Relaxed point defects in Nb6Ni16Si7 (Fm-3m)

Each is one defect in a periodic cell, named by the atoms that it adds and removes. Nearby atoms may have rearranged, and its site needn't be the most stable one. Unless it was free, the lattice is the bulk crystal's, which may come from another functional.

One Nb vacancy (Nb23Ni64Si28), relaxed in r2SCAN:
115
Lattice="0 11.1709 0 -11.1709 0 0 0 0 11.1709" pbc="T T T"
Si -5.634 0 0
Nb -2.257 0 0
Nb -0.008 2.26 0
Si -8.382 2.725 0
Si -2.804 2.784 0
Nb -5.598 3.312 0
Nb -7.884 5.585 0
Nb -3.3 5.585 0
Si -0.003 5.585 0
Nb -5.598 7.859 0
Si -8.382 8.446 0
Si -2.804 8.387 0
Nb -0.008 8.911 0
Ni -6.896 1.328 1.328
Ni -4.298 1.301 1.301
Ni -9.87 4.274 1.302
Ni -1.306 4.274 1.299
Ni -9.87 6.897 1.302
Ni -1.306 6.897 1.299
Ni -6.896 9.843 1.328
Ni -4.298 9.87 1.301
Ni -9.31 1.874 1.874
Ni -1.901 1.886 1.886
Ni -7.479 3.708 1.869
Ni -3.717 3.706 1.878
Ni -7.479 7.463 1.869
Ni -3.717 7.465 1.878
Ni -9.31 9.297 1.874
Ni -1.901 9.285 1.886
Nb -0.008 0 2.26
Nb -5.597 5.585 2.281
Si -8.382 0 2.725
Si -2.804 0 2.784
Si -5.601 2.79 2.79
Si -0.008 2.792 2.792
Si -8.382 5.585 2.791
Si -2.799 5.585 2.792
Si -5.601 8.381 2.79
Si -0.008 8.379 2.792
Nb -5.598 0 3.312
Nb -0.005 5.585 3.293
Ni -7.479 1.869 3.708
Ni -3.717 1.878 3.706
Ni -9.301 3.713 3.713
Ni -1.887 3.706 3.706
Ni -9.301 7.458 3.713
Ni -1.887 7.465 3.706
Ni -7.479 9.302 3.708
Ni -3.717 9.293 3.706
Ni -9.87 1.302 4.274
Ni -1.306 1.299 4.274
Ni -6.897 4.279 4.279
Ni -4.291 4.28 4.28
Ni -6.897 6.892 4.279
Ni -4.291 6.891 4.28
Ni -9.87 9.869 4.274
Ni -1.306 9.872 4.274
Nb -7.884 0 5.585
Nb -3.3 0 5.585
Si -0.003 0 5.585
Nb -5.597 2.281 5.585
Si -8.382 2.791 5.585
Si -2.799 2.792 5.585
Nb -0.005 3.293 5.585
Nb -8.886 5.585 5.585
Si -5.595 5.585 5.585
Nb -2.295 5.585 5.585
Nb -0.005 7.878 5.585
Si -8.382 8.379 5.585
Si -2.799 8.379 5.585
Nb -5.597 8.889 5.585
Ni -9.87 1.302 6.897
Ni -1.306 1.299 6.897
Ni -6.897 4.279 6.892
Ni -4.291 4.28 6.891
Ni -6.897 6.892 6.892
Ni -4.291 6.891 6.891
Ni -9.87 9.869 6.897
Ni -1.306 9.872 6.897
Ni -7.479 1.869 7.463
Ni -3.717 1.878 7.465
Ni -9.301 3.713 7.458
Ni -1.887 3.706 7.465
Ni -9.301 7.458 7.458
Ni -1.887 7.465 7.465
Ni -7.479 9.302 7.463
Ni -3.717 9.293 7.465
Nb -5.598 0 7.859
Nb -0.005 5.585 7.878
Si -8.382 0 8.446
Si -2.804 0 8.387
Si -5.601 2.79 8.381
Si -0.008 2.792 8.379
Si -8.382 5.585 8.379
Si -2.799 5.585 8.379
Si -5.601 8.381 8.381
Si -0.008 8.379 8.379
Nb -0.008 0 8.911
Nb -5.597 5.585 8.889
Ni -9.31 1.874 9.297
Ni -1.901 1.886 9.285
Ni -7.479 3.708 9.302
Ni -3.717 3.706 9.293
Ni -7.479 7.463 9.302
Ni -3.717 7.465 9.293
Ni -9.31 9.297 9.297
Ni -1.901 9.285 9.285
Ni -6.896 1.328 9.843
Ni -6.896 9.843 9.843
Ni -4.298 1.301 9.87
Ni -9.87 4.274 9.869
Ni -1.306 4.274 9.872
Ni -9.87 6.897 9.869
Ni -1.306 6.897 9.872
Ni -4.298 9.87 9.87

One Ni vacancy (Nb24Ni63Si28), relaxed in r2SCAN:
115
Lattice="0 11.1709 0 -11.1709 0 0 0 0 11.1709" pbc="T T T"
Nb -8.937 0.044 0.044
Si -5.591 0.003 0.003
Nb -2.297 0 0
Nb -11.127 2.234 0.044
Si -2.774 2.791 0.001
Nb -5.601 3.288 0.005
Si -11.168 5.58 0.003
Nb -7.883 5.57 0.005
Nb -3.297 5.582 0.002
Nb -5.589 7.874 0.002
Si -8.38 8.397 0.001
Si -2.796 8.375 0
Nb 0 8.874 0
Si -8.433 2.738 0.076
Ni -6.931 1.307 1.307
Ni -4.292 1.304 1.304
Ni -9.864 4.24 1.307
Ni -1.298 4.277 1.305
Ni -9.867 6.879 1.304
Ni -1.302 6.889 1.306
Ni -6.894 9.873 1.305
Ni -4.282 9.869 1.306
Ni -1.903 1.889 1.889
Ni -7.46 3.711 1.885
Ni -3.705 3.706 1.875
Ni -7.465 7.466 1.875
Ni -3.707 7.464 1.881
Ni -9.282 9.268 1.889
Ni -1.878 9.293 1.875
Nb -11.127 0.044 2.234
Nb -5.582 5.589 2.283
Si -8.433 0.076 2.738
Si -11.095 2.738 2.738
Si -2.774 0.001 2.791
Si -5.587 2.793 2.793
Si -8.378 5.584 2.793
Si -2.789 5.58 2.798
Si -5.591 8.382 2.798
Si 0.001 8.397 2.791
Nb -5.601 0.005 3.288
Nb -11.166 5.57 3.288
Ni -7.46 1.885 3.711
Ni -3.705 1.875 3.706
Ni -9.286 3.711 3.711
Ni -1.84 3.697 3.697
Ni -9.296 7.466 3.706
Ni -1.874 7.465 3.703
Ni -7.474 9.331 3.697
Ni -3.706 9.297 3.703
Ni -9.864 1.307 4.24
Ni -1.298 1.305 4.277
Ni -6.889 4.282 4.282
Ni -4.271 4.28 4.28
Ni -6.89 6.9 4.28
Ni -4.281 6.89 4.282
Ni -9.866 9.873 4.277
Ni -1.302 9.869 4.275
Si -11.168 0.003 5.58
Nb -7.883 0.005 5.57
Nb -3.297 0.002 5.582
Nb -5.582 2.283 5.589
Si -8.378 2.793 5.584
Si -2.789 2.798 5.58
Nb -11.166 3.288 5.57
Nb -8.888 5.589 5.589
Si -5.587 5.584 5.584
Nb -2.277 5.586 5.586
Nb -11.169 7.874 5.582
Si -8.373 8.382 5.58
Si -2.792 8.378 5.581
Nb -5.585 8.894 5.586
Ni -9.867 1.304 6.879
Ni -1.302 1.306 6.889
Ni -6.89 4.28 6.9
Ni -4.281 4.282 6.89
Ni -6.889 6.89 6.89
Ni -4.283 6.888 6.888
Ni -9.865 9.869 6.889
Ni -1.304 9.867 6.885
Ni -7.465 1.875 7.466
Ni -3.707 1.881 7.464
Ni -9.296 3.706 7.466
Ni -1.874 3.703 7.465
Ni -9.289 7.464 7.464
Ni -1.881 7.464 7.464
Ni -7.468 9.297 7.465
Ni -3.707 9.29 7.464
Nb -5.589 0.002 7.874
Nb -11.169 5.582 7.874
Si -8.38 0.001 8.397
Si -2.796 0 8.375
Si -5.591 2.798 8.382
Si 0.001 2.791 8.397
Si -8.373 5.58 8.382
Si -2.792 5.581 8.378
Si -5.59 8.378 8.378
Si 0 8.375 8.375
Nb 0 0 8.874
Nb -5.585 5.586 8.894
Ni -9.282 1.889 9.268
Ni -1.878 1.875 9.293
Ni -7.474 3.697 9.331
Ni -3.706 3.703 9.297
Ni -7.468 7.465 9.297
Ni -3.707 7.464 9.29
Ni -9.296 9.293 9.293
Ni -1.88 9.291 9.291
Ni -6.894 1.305 9.873
Ni -4.282 1.306 9.869
Ni -9.866 4.277 9.873
Ni -1.302 4.275 9.869
Ni -9.865 6.889 9.869
Ni -1.304 6.885 9.867
Ni -6.895 9.869 9.869
Ni -4.285 9.867 9.867

One Si vacancy (Nb24Ni64Si27), relaxed in r2SCAN:
115
Lattice="0 11.1709 0 -11.1709 0 0 0 0 11.1709" pbc="T T T"
Nb -8.885 0 0
Si -5.585 0 0
Nb -2.286 0 0
Nb 0 2.286 0
Si -8.373 2.798 0
Si -2.798 2.798 0
Nb -5.585 3.303 0
Nb -7.868 5.585 0
Nb -3.303 5.585 0
Si 0 5.585 0
Nb -5.585 7.868 0
Si -8.373 8.373 0
Si -2.798 8.373 0
Nb 0 8.885 0
Ni -6.888 1.306 1.306
Ni -4.282 1.306 1.306
Ni -9.865 4.282 1.306
Ni -1.306 4.282 1.306
Ni -9.865 6.888 1.306
Ni -1.306 6.888 1.306
Ni -6.888 9.865 1.306
Ni -4.282 9.865 1.306
Ni -9.292 1.879 1.879
Ni -1.879 1.879 1.879
Ni -7.462 3.709 1.894
Ni -3.709 3.709 1.894
Ni -7.462 7.462 1.894
Ni -3.709 7.462 1.894
Ni -9.292 9.292 1.879
Ni -1.879 9.292 1.879
Nb 0 0 2.286
Nb -5.585 5.585 2.311
Si -8.373 0 2.798
Si -2.798 0 2.798
Si -5.585 2.8 2.8
Si 0 2.798 2.798
Si -8.371 5.585 2.8
Si -2.8 5.585 2.8
Si -5.585 8.371 2.8
Si 0 8.373 2.798
Nb -5.585 0 3.303
Nb 0 5.585 3.303
Ni -7.462 1.894 3.709
Ni -3.709 1.894 3.709
Ni -9.277 3.709 3.709
Ni -1.894 3.709 3.709
Ni -9.277 7.462 3.709
Ni -1.894 7.462 3.709
Ni -7.462 9.277 3.709
Ni -3.709 9.277 3.709
Ni -9.865 1.306 4.282
Ni -1.306 1.306 4.282
Ni -6.845 4.326 4.326
Ni -4.326 4.326 4.326
Ni -6.845 6.845 4.326
Ni -4.326 6.845 4.326
Ni -9.865 9.865 4.282
Ni -1.306 9.865 4.282
Nb -7.868 0 5.585
Nb -3.303 0 5.585
Si 0 0 5.585
Nb -5.585 2.311 5.585
Si -8.371 2.8 5.585
Si -2.8 2.8 5.585
Nb 0 3.303 5.585
Nb -8.86 5.585 5.585
Nb -2.311 5.585 5.585
Nb 0 7.868 5.585
Si -8.371 8.371 5.585
Si -2.8 8.371 5.585
Nb -5.585 8.86 5.585
Ni -6.845 4.326 6.845
Ni -4.326 4.326 6.845
Ni -6.845 6.845 6.845
Ni -4.326 6.845 6.845
Ni -9.865 1.306 6.888
Ni -1.306 1.306 6.888
Ni -9.865 9.865 6.888
Ni -1.306 9.865 6.888
Ni -7.462 1.894 7.462
Ni -3.709 1.894 7.462
Ni -9.277 3.709 7.462
Ni -1.894 3.709 7.462
Ni -9.277 7.462 7.462
Ni -1.894 7.462 7.462
Ni -7.462 9.277 7.462
Ni -3.709 9.277 7.462
Nb -5.585 0 7.868
Nb 0 5.585 7.868
Si -8.373 0 8.373
Si -2.798 0 8.373
Si -5.585 2.8 8.371
Si 0 2.798 8.373
Si -8.371 5.585 8.371
Si -2.8 5.585 8.371
Si -5.585 8.371 8.371
Si 0 8.373 8.373
Nb 0 0 8.885
Nb -5.585 5.585 8.86
Ni -9.292 1.879 9.292
Ni -1.879 1.879 9.292
Ni -7.462 3.709 9.277
Ni -3.709 3.709 9.277
Ni -7.462 7.462 9.277
Ni -3.709 7.462 9.277
Ni -9.292 9.292 9.292
Ni -1.879 9.292 9.292
Ni -6.888 1.306 9.865
Ni -4.282 1.306 9.865
Ni -9.865 4.282 9.865
Ni -1.306 4.282 9.865
Ni -9.865 6.888 9.865
Ni -1.306 6.888 9.865
Ni -6.888 9.865 9.865
Ni -4.282 9.865 9.865
